Relaxed structures: P63/mmc Ti2AlN(0001) on Fm-3m Cu(100)

7 cells of Ti2AlN(0001) on 8 of Cu(100), with [1-100] along [011]; the film is strained by −2.0% and −3.0% in the plane and +1.6% along its normal. The learned potential PET-MAD placed the film on the substrate, for up to three pairs of terminations. DFT then relaxed up to 6 Å on each side of the interface, with the rest of the substrate held and the rest of the film rigid, and the same atoms of each slab alone.

The interface (14 Al, 56 Cu, 14 N and 28 Ti atoms), relaxed in r2SCAN+rVV10:
112
Lattice="-5.0479 0 0 -2.5239 -10.0957 0 0 0 38.4" pbc="T T F"
Cu -5.048 -7.573 7.148
Cu -2.524 -7.573 7.148
Cu -5.048 -5.049 7.148
Cu -2.524 -5.049 7.148
Cu -5.048 -2.525 7.148
Cu -2.524 -2.525 7.148
Cu -2.524 -0.001 7.148
Cu 0 -0.001 7.148
Cu -6.311 -8.835 8.866
Cu -3.787 -8.835 8.866
Cu -6.311 -6.311 8.866
Cu -3.787 -6.311 8.866
Cu -3.787 -3.787 8.866
Cu -1.263 -3.787 8.866
Cu -3.787 -1.263 8.866
Cu -1.263 -1.263 8.866
Cu -5.047 -7.571 10.644
Cu -2.523 -7.571 10.644
Cu -5.047 -5.047 10.644
Cu -2.523 -5.047 10.644
Cu -5.047 -2.523 10.644
Cu -2.523 -2.523 10.644
Cu -2.523 0.001 10.644
Cu 0.001 0.001 10.644
Cu -6.31 -8.834 12.398
Cu -3.786 -8.834 12.398
Cu -6.31 -6.31 12.398
Cu -3.786 -6.31 12.398
Cu -3.786 -3.786 12.398
Cu -1.262 -3.786 12.398
Cu -3.786 -1.262 12.398
Cu -1.262 -1.262 12.398
Cu -5.052 -7.572 14.172
Cu -2.516 -7.574 14.175
Cu -2.514 -5.05 14.176
Cu -5.055 -5.045 14.17
Cu -5.052 -2.521 14.171
Cu -2.515 -2.525 14.176
Cu -5.045 0 14.174
Cu -2.521 -0.001 14.175
Cu -3.782 -8.825 15.937
Cu -3.789 -6.306 15.921
Cu -3.788 -3.79 15.92
Cu -3.782 -1.271 15.935
Cu -6.3 -8.842 15.956
Cu -6.299 -6.314 15.97
Cu -1.252 -3.783 15.971
Cu -1.254 -1.254 15.958
Cu -2.514 -10.054 17.742
Cu -2.541 -7.538 17.733
Cu -2.554 -5.046 17.729
Cu -2.545 -2.556 17.733
Cu -2.517 -0.043 17.743
Cu -5.015 -7.602 17.753
Cu -5.005 -5.05 17.758
Cu -5.014 -2.497 17.752
Ti -3.826 -9.349 19.885
Ti -6.35 -7.989 19.904
Ti -3.824 -6.488 19.87
Ti -1.304 -5.069 19.916
Ti -3.824 -3.642 19.869
Ti -1.303 -2.147 19.905
Ti -3.824 -0.784 19.882
N -5.515 -9.407 21.078
N -2.99 -7.941 21.086
N -5.517 -6.516 21.065
N -2.99 -5.066 21.092
N -5.517 -3.619 21.064
N -2.989 -2.192 21.089
N -0.467 -0.727 21.074
Ti -7.198 -9.396 22.262
Ti -4.674 -7.948 22.26
Ti -2.149 -6.51 22.264
Ti -4.675 -5.067 22.259
Ti -2.149 -3.622 22.264
Ti -4.675 -2.185 22.259
Ti -2.15 -0.736 22.262
Al -3.823 -9.394 24.523
Al -6.347 -7.952 24.523
Al -3.823 -6.51 24.523
Al -1.299 -5.067 24.523
Al -3.823 -3.625 24.523
Al -1.299 -2.183 24.523
Al -3.823 -0.741 24.523
Ti -7.192 -9.393 26.751
Ti -4.668 -7.951 26.751
Ti -2.144 -6.509 26.751
Ti -4.668 -5.066 26.751
Ti -2.144 -3.624 26.751
Ti -4.668 -2.182 26.751
Ti -2.144 -0.74 26.751
N -5.511 -9.393 27.941
N -2.987 -7.951 27.941
N -5.511 -6.508 27.941
N -2.987 -5.066 27.941
N -5.511 -3.624 27.941
N -2.987 -2.182 27.941
N -0.463 -0.739 27.941
Ti -3.83 -9.394 29.132
Ti -6.354 -7.952 29.132
Ti -3.83 -6.509 29.132
Ti -1.306 -5.067 29.132
Ti -3.83 -3.625 29.132
Ti -1.306 -2.183 29.132
Ti -3.83 -0.74 29.132
Al -7.196 -9.391 31.379
Al -4.672 -7.949 31.379
Al -2.148 -6.507 31.379
Al -4.672 -5.064 31.379
Al -2.148 -3.622 31.379
Al -4.672 -2.18 31.379
Al -2.148 -0.738 31.379

The strained slab of P63/mmc Ti2AlN(0001) alone (14 Al, 14 N and 28 Ti atoms), relaxed in r2SCAN+rVV10:
56
Lattice="-5.0479 0 0 -2.5239 -10.0957 0 0 0 25.6" pbc="T T F"
Ti -3.819 -9.394 7.062
Ti -6.343 -7.952 7.062
Ti -3.819 -6.51 7.062
Ti -1.295 -5.068 7.062
Ti -3.818 -3.625 7.062
Ti -1.295 -2.183 7.062
Ti -3.818 -0.741 7.062
N -5.499 -9.394 8.226
N -2.975 -7.952 8.226
N -5.499 -6.51 8.226
N -2.975 -5.067 8.226
N -5.499 -3.625 8.226
N -2.975 -2.183 8.226
N -0.451 -0.741 8.226
Ti -7.179 -9.394 9.418
Ti -4.655 -7.952 9.418
Ti -2.131 -6.51 9.418
Ti -4.655 -5.068 9.418
Ti -2.131 -3.625 9.418
Ti -4.655 -2.183 9.418
Ti -2.131 -0.741 9.418
Al -3.808 -9.394 11.681
Al -6.332 -7.952 11.681
Al -3.808 -6.51 11.681
Al -1.284 -5.068 11.681
Al -3.807 -3.625 11.681
Al -1.284 -2.183 11.681
Al -3.807 -0.741 11.681
Ti -7.177 -9.394 13.909
Ti -4.653 -7.951 13.909
Ti -2.129 -6.509 13.909
Ti -4.653 -5.067 13.909
Ti -2.129 -3.625 13.909
Ti -4.653 -2.182 13.909
Ti -2.129 -0.74 13.909
N -5.496 -9.393 15.099
N -2.972 -7.951 15.099
N -5.496 -6.509 15.099
N -2.972 -5.066 15.099
N -5.496 -3.624 15.099
N -2.972 -2.182 15.099
N -0.448 -0.74 15.099
Ti -3.815 -9.394 16.29
Ti -6.339 -7.952 16.29
Ti -3.815 -6.51 16.29
Ti -1.291 -5.067 16.29
Ti -3.815 -3.625 16.29
Ti -1.291 -2.183 16.29
Ti -3.815 -0.741 16.29
Al -7.18 -9.392 18.537
Al -4.656 -7.949 18.537
Al -2.132 -6.507 18.537
Al -4.656 -5.065 18.537
Al -2.132 -3.623 18.537
Al -4.656 -2.18 18.537
Al -2.132 -0.738 18.537
